Relaxed surfaces of LiTi2Ru3Si3 (Amm2)

Miller indices refer to the conventional cell with roughly a = 3.1 Å, b = 11.7 Å, c = 6.7 Å. A slab's termination, or an adsorbate's site, needn't be the most stable one. Unless it was free, the lattice is the bulk crystal's, which may come from another functional.

A (011) slab (2 Li, 6 Ru, 6 Si and 4 Ti atoms), relaxed in RPBE with the first 6 atoms held:
18
Lattice="3.2009 0 0 0 6.8142 0 0 0 25.1658" pbc="T T F"
Ru 0 2.543 11.193
Si 0 6.808 11.653
Li 1.6 4.824 11.975
Ti 1.6 1.442 13.191
Si 0 3.526 13.509
Ru 0 5.983 14.023
Ti 1.6 4.967 7.508
Si 0 0.26 7.555
Ru 0 2.678 8.231
Ru 0 5.343 9.593
Ti 1.6 0.799 9.696
Si 1.6 3.533 9.731
Ti 1.6 4.138 15.445
Ru 0 1.846 15.502
Si 1.6 0.04 15.613
Ru 0 5.698 16.954
Si 0 3.386 17.49
Li 1.6 1.302 17.88

A (011) slab with N added as an adsorbate (4 Li, 1 N, 12 Ru, 12 Si and 8 Ti atoms), relaxed in RPBE with the first 24 atoms held:
37
Lattice="6.4017 0 0 0 6.8142 0 0 0 25.1658" pbc="T T F"
Li 1.6 1.302 6.036
Li 4.801 1.302 6.036
Si 0 3.386 6.425
Si 3.201 3.386 6.425
Ru 0 5.698 6.962
Ru 3.201 5.698 6.962
Si 1.6 0.04 8.303
Si 4.801 0.04 8.303
Ru 0 1.846 8.414
Ru 3.201 1.846 8.414
Ti 1.6 4.138 8.471
Ti 4.801 4.138 8.471
Ru 0 5.983 9.893
Ru 3.201 5.983 9.893
Si 0 3.526 10.407
Si 3.201 3.526 10.407
Ti 1.6 1.442 10.725
Ti 4.801 1.442 10.725
Li 1.6 4.824 11.941
Li 4.801 4.824 11.941
Si 0 6.808 12.263
Si 3.201 6.808 12.263
Ru 0 2.543 12.723
Ru 3.201 2.543 12.723
Ti 4.798 0.845 14.123
Ti 1.595 0.802 14.237
Si 1.615 3.561 14.234
Si 4.796 3.577 14.216
Ru 0.003 5.356 14.296
Ru 3.199 5.374 14.297
Ru 3.23 2.582 15.672
Ru 6.389 2.604 15.673
Si 3.45 0.187 16.327
Si 6.164 0.247 16.3
Ti 4.91 4.781 16.629
Ti 1.421 4.926 16.569
N 0.033 3.962 17.341

A (011) slab with N added as an adsorbate (4 Li, 1 N, 12 Ru, 12 Si and 8 Ti atoms), relaxed in RPBE with the first 24 atoms held:
37
Lattice="6.4017 0 0 0 6.8142 0 0 0 25.1658" pbc="T T F"
Li 1.6 1.302 6.036
Li 4.801 1.302 6.036
Si 0 3.386 6.425
Si 3.201 3.386 6.425
Ru 0 5.698 6.962
Ru 3.201 5.698 6.962
Si 1.6 0.04 8.303
Si 4.801 0.04 8.303
Ru 0 1.846 8.414
Ru 3.201 1.846 8.414
Ti 1.6 4.138 8.471
Ti 4.801 4.138 8.471
Ru 0 5.983 9.893
Ru 3.201 5.983 9.893
Si 0 3.526 10.407
Si 3.201 3.526 10.407
Ti 1.6 1.442 10.725
Ti 4.801 1.442 10.725
Li 1.6 4.824 11.941
Li 4.801 4.824 11.941
Si 0 6.808 12.263
Si 3.201 6.808 12.263
Ru 0 2.543 12.723
Ru 3.201 2.543 12.723
Ti 1.61 0.793 14.203
Ti 4.791 0.794 14.201
Si 1.611 3.546 14.22
Si 4.791 3.546 14.22
Ru 0 5.33 14.278
Ru 3.201 5.341 14.272
Ru 0 2.633 15.678
Ru 3.201 2.608 15.68
Si 3.203 0.204 16.296
Si 6.399 0.307 16.286
Ti 1.52 5.029 16.507
Ti 4.881 5.027 16.508
N 0 5.739 17.467
